Relaxed structures: monolayer Bi2Te3 on Mo(111)

The learned potential PET-MAD placed the sheet on the contact. DFT then relaxed the sheet and the contact's outer planes.

The sheet on a slab of the contact (Bi2Mo9Te3), relaxed in r2SCAN+rVV10:
14
Lattice="4.3721 0 0 -2.186 3.7863 0 0 0 30.2159" pbc="T T F"
Mo 2.186 1.262 7.018
Mo 0 2.524 7.77
Mo 0 0 8.503
Mo 2.186 1.262 9.534
Mo 0 2.524 10.435
Mo 0 0 11.408
Mo 2.186 1.262 12.27
Mo 0 2.524 13.242
Mo 0 0 14.075
Te 2.187 1.262 15.261
Bi 0.012 0.003 17.374
Te 0.022 2.531 19.391
Bi 2.202 1.267 21.532
Te 0.023 0.006 23.253

The sheet on a slab of the contact (Bi2Mo10Te3), relaxed in r2SCAN+rVV10:
15
Lattice="4.3721 0 0 -2.186 3.7863 0 0 0 31.1502" pbc="T T F"
Mo 0 0 6.996
Mo 2.186 1.262 7.744
Mo 0 2.524 8.551
Mo 0 0 9.503
Mo 2.186 1.262 10.44
Mo 0 2.524 11.377
Mo 0 0 12.312
Mo 2.186 1.262 13.181
Mo 0 2.524 14.145
Mo 0 0.001 14.965
Te 2.188 1.263 16.173
Bi 0.013 0.005 18.316
Te 0.026 2.534 20.34
Bi 2.204 1.269 22.484
Te 0.027 0.01 24.209
